Relaxed crystal structures

Fe3Pt2 (P4/mmm), relaxed in r2SCAN:
{"group": "P4/mmm", "cell": {"a": 2.762, "c": 17.738}, "sites": [["Fe", "1a", 0, 0, 0], ["Fe", "2h", 0.5, 0.5, 0.0874], ["Pt", "2g", 0, 0, 0.187], ["Fe", "2h", 0.5, 0.5, 0.2924], ["Pt", "2g", 0, 0, 0.3968], ["Fe", "1d", 0.5, 0.5, 0.5]]}
